Relaxed crystal structures

GdSiBO5 (P21/c), relaxed in r2SCAN:
{"group": "P2_1/c", "cell": {"a": 4.814, "b": 7.403, "c": 9.702, "beta": 91.72}, "sites": [["Gd", "4e", 0.9957, 0.1102, 0.3224], ["Si", "4e", 0.4709, 0.2667, 0.0765], ["B", "4e", 0.5369, 0.4063, 0.333], ["O", "4e", 0.2288, 0.4043, 0.0314], ["O", "4e", 0.6532, 0.2836, 0.4418], ["O", "4e", 0.6896, 0.3423, 0.1989], ["O", "4e", 0.3372, 0.0862, 0.1458], ["O", "4e", 0.2481, 0.3994, 0.3158]]}

Gd12Al16Si3O48 (R3), relaxed in r2SCAN:
{"group": "R3", "cell": {"a": 17.201, "c": 10.395}, "sites": [["Gd", "9b", -0.0006, 0.1219, 0.2357], ["Gd", "9b", -0.0013, 0.8804, 0.7535], ["Gd", "9b", -0.0036, 0.3722, 0.7447], ["Gd", "9b", 0.004, 0.6242, 0.247], ["Al", "3a", 0, 0, 0.4918], ["Al", "9b", 0.499, 0.4969, -0.0022], ["Al", "9b", -0.0016, 0.4954, 0.4979], ["Si", "9b", 0.1719, 0.2134, 0.0843], ["Al", "9b", 0.83, 0.7884, 0.9083], ["Al", "9b", 0.8353, 0.0419, 0.4104], ["Al", "9b", 0.1642, 0.9567, 0.5807], ["O", "9b", 0.1055, 0.1091, 0.1151], ["O", "9b", 0.8975, 0.8978, 0.8628], ["O", "9b", 0.8439, 0.2687, 0.7487], ["O", "9b", 0.1548, 0.7277, 0.2412], ["O", "9b", 0.277, 0.0419, 0.6176], ["O", "9b", 0.7219, 0.9606, 0.3728], ["O", "9b", 0.7962, 0.5982, 0.5033], ["O", "9b", 0.2127, 0.4017, 0.4864], ["O", "9b", 0.5746, 0.7268, 0.7406], ["O", "9b", 0.4216, 0.2695, 0.2653], ["O", "9b", 0.9927, 0.9073, 0.3797], ["O", "9b", 0.0092, 0.0935, 0.6], ["O", "9b", 0.1933, 0.4071, 0.9804], ["O", "9b", 0.8073, 0.5958, 0.0161], ["O", "9b", 0.2437, 0.96, 0.8744], ["O", "9b", 0.7603, 0.0367, 0.1204]]}

Gd12Al16Hf3O48 (R-3), relaxed in r2SCAN:
{"group": "R-3", "cell": {"a": 17.441, "c": 10.629}, "sites": [["Gd", "18f", 0.0038, 0.1203, 0.2472], ["Gd", "18f", 0.9967, 0.3756, 0.7563], ["Al", "3b", 0, 0, 0.5], ["Al", "9e", 0.5, 0.5, 0], ["Hf", "9d", 0, 0.5, 0.5], ["Al", "18f", 0.1693, 0.2127, 0.0923], ["Al", "18f", 0.8362, 0.0394, 0.4203], ["O", "18f", 0.1055, 0.1046, 0.1408], ["O", "18f", 0.8471, 0.2722, 0.7541], ["O", "18f", 0.2743, 0.041, 0.624], ["O", "18f", 0.7881, 0.5993, 0.5125], ["O", "18f", 0.5707, 0.7237, 0.7384], ["O", "18f", 0.9929, 0.9086, 0.3941], ["O", "18f", 0.195, 0.4093, 0.9944], ["O", "18f", 0.2497, 0.9655, 0.8804]]}

Gd12Ga6Al10Hf3O48 (R-3), relaxed in r2SCAN:
{"group": "R-3", "cell": {"a": 17.522, "c": 10.724}, "sites": [["Gd", "18f", 0.0038, 0.1208, 0.2515], ["Gd", "18f", 0.9965, 0.3754, 0.7577], ["Al", "3b", 0, 0, 0.5], ["Al", "9e", 0.5, 0.5, 0], ["Hf", "9d", 0, 0.5, 0.5], ["Ga", "18f", 0.1675, 0.2115, 0.0918], ["Al", "18f", 0.8358, 0.0391, 0.4198], ["O", "18f", 0.102, 0.1002, 0.1446], ["O", "18f", 0.8479, 0.2725, 0.756], ["O", "18f", 0.2736, 0.0414, 0.6253], ["O", "18f", 0.785, 0.6, 0.5165], ["O", "18f", 0.5696, 0.723, 0.7443], ["O", "18f", 0.9924, 0.9082, 0.3956], ["O", "18f", 0.196, 0.4086, 0.9945], ["O", "18f", 0.2514, 0.9639, 0.8824]]}

Gd12Mg3Al10Si6O48 (R-3), relaxed in r2SCAN:
{"group": "R-3", "cell": {"a": 17.251, "c": 10.428}, "sites": [["Gd", "18f", -0.0007, 0.1213, 0.2448], ["Gd", "18f", 0.9962, 0.3743, 0.7444], ["Al", "3b", 0, 0, 0.5], ["Al", "9e", 0.5, 0.5, 0], ["Mg", "9d", 0, 0.5, 0.5], ["Si", "18f", 0.171, 0.2119, 0.0904], ["Al", "18f", 0.8356, 0.0418, 0.4194], ["O", "18f", 0.1063, 0.1084, 0.1277], ["O", "18f", 0.8449, 0.2703, 0.7496], ["O", "18f", 0.278, 0.0422, 0.6173], ["O", "18f", 0.7939, 0.5969, 0.5061], ["O", "18f", 0.5677, 0.722, 0.7304], ["O", "18f", 0.9947, 0.9084, 0.3904], ["O", "18f", 0.1922, 0.41, 0.9931], ["O", "18f", 0.2469, 0.9708, 0.8717]]}

Gd6Y6Mg3Al10Si6O48 (R-3), relaxed in r2SCAN:
{"group": "R-3", "cell": {"a": 17.139, "c": 10.45}, "sites": [["Gd", "18f", -0.001, 0.1215, 0.2303], ["Y", "18f", 0.9997, 0.3752, 0.7583], ["Al", "3b", 0, 0, 0.5], ["Mg", "9e", 0.5, 0.5, 0], ["Al", "9d", 0, 0.5, 0.5], ["Al", "18f", 0.1715, 0.2154, 0.0846], ["Si", "18f", 0.8366, 0.042, 0.414], ["O", "18f", 0.1039, 0.1045, 0.1299], ["O", "18f", 0.844, 0.2777, 0.7674], ["O", "18f", 0.2668, 0.0302, 0.6302], ["O", "18f", 0.7821, 0.5973, 0.501], ["O", "18f", 0.5787, 0.7308, 0.7469], ["O", "18f", 0.9894, 0.9026, 0.3943], ["O", "18f", 0.2002, 0.4088, 0.9908], ["O", "18f", 0.2458, 0.9588, 0.887]]}

Gd6Y6Al16Si3O48 (R3), relaxed in r2SCAN:
{"group": "R3", "cell": {"a": 17.136, "c": 10.343}, "sites": [["Gd", "9b", -0.0002, 0.1224, 0.2363], ["Gd", "9b", -0.0013, 0.88, 0.7544], ["Y", "9b", -0.0038, 0.3717, 0.7449], ["Y", "9b", 0.0041, 0.6242, 0.2477], ["Al", "3a", 0, 0, 0.4924], ["Al", "9b", 0.4988, 0.4967, -0.0017], ["Al", "9b", -0.0014, 0.4953, 0.4986], ["Si", "9b", 0.1726, 0.214, 0.0841], ["Al", "9b", 0.8295, 0.7876, 0.9096], ["Al", "9b", 0.8349, 0.0421, 0.4114], ["Al", "9b", 0.1647, 0.9568, 0.5808], ["O", "9b", 0.1063, 0.1093, 0.115], ["O", "9b", 0.8968, 0.8975, 0.8641], ["O", "9b", 0.8451, 0.2695, 0.7482], ["O", "9b", 0.1534, 0.7266, 0.243], ["O", "9b", 0.278, 0.042, 0.617], ["O", "9b", 0.721, 0.961, 0.3741], ["O", "9b", 0.7965, 0.5988, 0.5027], ["O", "9b", 0.2131, 0.401, 0.4885], ["O", "9b", 0.5751, 0.7256, 0.7424], ["O", "9b", 0.4211, 0.2705, 0.2643], ["O", "9b", 0.9931, 0.9071, 0.3802], ["O", "9b", 0.0086, 0.0935, 0.6006], ["O", "9b", 0.1922, 0.4063, 0.9824], ["O", "9b", 0.8079, 0.5963, 0.0155], ["O", "9b", 0.2453, 0.9608, 0.8756], ["O", "9b", 0.7591, 0.0368, 0.1201]]}

Gd12Mg3Al10Si6O48 (P1), relaxed in r2SCAN:
{"group": "P1", "cell": {"a": 10.625, "b": 10.475, "c": 10.529, "alpha": 108.97, "beta": 109.37, "gamma": 109.58}, "sites": [["Gd", "1a", 0.004, 0.006, 0.002], ["Gd", "1a", 0.3786, 0.1242, 0.2669], ["Gd", "1a", 0.1308, 0.2566, 0.3918], ["Gd", "1a", 0.7299, 0.5979, 0.8725], ["Gd", "1a", 0.596, 0.8403, 0.7324], ["Gd", "1a", 0.853, 0.7131, 0.6148], ["Gd", "1a", 0.7303, 0.1007, 0.3702], ["Gd", "1a", 0.1157, 0.3463, 0.757], ["Gd", "1a", 0.3528, 0.7098, 0.1252], ["Gd", "1a", 0.2439, 0.8568, 0.6297], ["Gd", "1a", 0.8685, 0.6128, 0.2576], ["Gd", "1a", 0.6177, 0.2368, 0.881], ["Al", "1a", 0.4866, 0.4802, 0.4988], ["Al", "1a", 0.4843, -0.0209, 0.4988], ["Al", "1a", -0.0108, 0.4804, 0.5051], ["Al", "1a", 0.4848, 0.4773, 0.006], ["Mg", "1a", 0.486, -0.0234, 0.0012], ["Mg", "1a", -0.0077, 0.4735, 0.0049], ["Mg", "1a", -0.0099, -0.0179, 0.5018], ["Si", "1a", 0.2573, 0.1187, 0.8859], ["Si", "1a", 0.123, 0.8627, 0.2625], ["Si", "1a", 0.8607, 0.2418, 0.1392], ["Si", "1a", 0.7322, 0.8508, 0.1232], ["Si", "1a", 0.8449, 0.0972, 0.73], ["Si", "1a", 0.1123, 0.719, 0.8705], ["Al", "1a", 0.241, 0.5995, 0.3714], ["Al", "1a", 0.62, 0.3601, 0.2578], ["Al", "1a", 0.3664, 0.235, 0.6331], ["Al", "1a", 0.7369, 0.3542, 0.6277], ["Al", "1a", 0.3595, 0.5999, 0.749], ["Al", "1a", 0.6127, 0.7279, 0.3737], ["O", "1a", 0.2332, 0.1082, 0.0272], ["O", "1a", 0.1209, 0.0049, 0.2274], ["O", "1a", -0.0027, 0.2062, 0.1404], ["O", "1a", 0.7701, 0.8558, 0.9837], ["O", "1a", 0.8485, 0.9553, 0.7651], ["O", "1a", 0.976, 0.7609, 0.8742], ["O", "1a", 0.5866, 0.1588, 0.4849], ["O", "1a", 0.162, 0.46, 0.6043], ["O", "1a", 0.4869, 0.591, 0.1803], ["O", "1a", 0.3892, 0.8027, 0.5191], ["O", "1a", 0.8169, 0.5029, 0.4068], ["O", "1a", 0.5108, 0.3858, 0.8281], ["O", "1a", 0.8818, 0.3596, 0.5767], ["O", "1a", 0.3673, 0.5534, 0.8984], ["O", "1a", 0.5618, 0.8776, 0.3821], ["O", "1a", 0.0938, 0.599, 0.4278], ["O", "1a", 0.6124, 0.406, 0.1069], ["O", "1a", 0.4134, 0.0843, 0.6237], ["O", "1a", 0.2956, 0.2903, 0.907], ["O", "1a", 0.3012, 0.9019, 0.3083], ["O", "1a", 0.8976, 0.2847, 0.3182], ["O", "1a", 0.6926, 0.6718, 0.0878], ["O", "1a", 0.6689, 0.0609, 0.6923], ["O", "1a", 0.0746, 0.6774, 0.6907], ["O", "1a", 0.2853, 0.8589, 0.006], ["O", "1a", 0.8748, -0.0132, 0.2965], ["O", "1a", -0.025, 0.2668, 0.8732], ["O", "1a", 0.6909, 0.0962, 0.9978], ["O", "1a", 0.1068, 0.9777, 0.7138], ["O", "1a", 0.9835, 0.6915, 0.117], ["O", "1a", 0.3786, 0.2862, 0.4909], ["O", "1a", 0.2985, 0.4718, 0.4098], ["O", "1a", 0.4963, 0.3735, 0.3283], ["O", "1a", 0.603, 0.6785, 0.5196], ["O", "1a", 0.6906, 0.5031, 0.6248], ["O", "1a", 0.5077, 0.5947, 0.7046], ["O", "1a", 0.1752, 0.1922, 0.5865], ["O", "1a", 0.1971, 0.5784, 0.1899], ["O", "1a", 0.5751, 0.165, 0.2113], ["O", "1a", 0.806, 0.7711, 0.4207], ["O", "1a", 0.7771, 0.3955, 0.8192], ["O", "1a", 0.4015, 0.792, 0.7878], ["O", "1a", 0.1002, 0.5721, 0.8991], ["O", "1a", 0.5906, 0.8829, 0.1166], ["O", "1a", 0.8848, 0.0914, 0.5917], ["O", "1a", 0.8686, 0.3848, 0.1038], ["O", "1a", 0.3938, 0.0773, 0.8822], ["O", "1a", 0.0885, 0.8664, 0.4046]]}
